Relaxed surfaces of TiWC2 (R-3m)

Miller indices refer to the conventional cell with roughly a = 3.1 Å, c = 15.0 Å. A slab's termination, or an adsorbate's site, needn't be the most stable one. Unless it was free, the lattice is the bulk crystal's, which may come from another functional.

A (10-14) slab (14 C, 7 Ti and 7 W atoms), relaxed in r2SCAN:
28
Lattice="3.0589 0 0 0 6.146 0 0 0 27.7544" pbc="T T F"
C 0 0.039 7.34
C 0 3.046 7.314
Ti 1.529 4.606 7.467
W 1.529 1.533 7.555
C 1.529 1.519 9.525
C 1.529 4.616 9.503
W 0 3.124 9.595
Ti 0 6.064 9.617
Ti 1.529 1.523 11.704
C 0 3.04 11.732
W 1.529 4.58 11.687
C 0 6.138 11.729
C 1.529 1.513 13.883
Ti 0 3.045 13.877
C 1.529 4.577 13.872
W 0 6.118 13.877
C 0 3.05 16.023
C 0 6.097 16.025
W 1.529 1.51 16.067
Ti 1.529 4.567 16.05
Ti 0 0.026 18.137
W 0 2.966 18.159
C 1.529 4.571 18.23
C 1.529 1.474 18.251
W 1.529 4.557 20.199
Ti 1.529 1.484 20.288
C 0 3.044 20.44
C 0 6.051 20.414
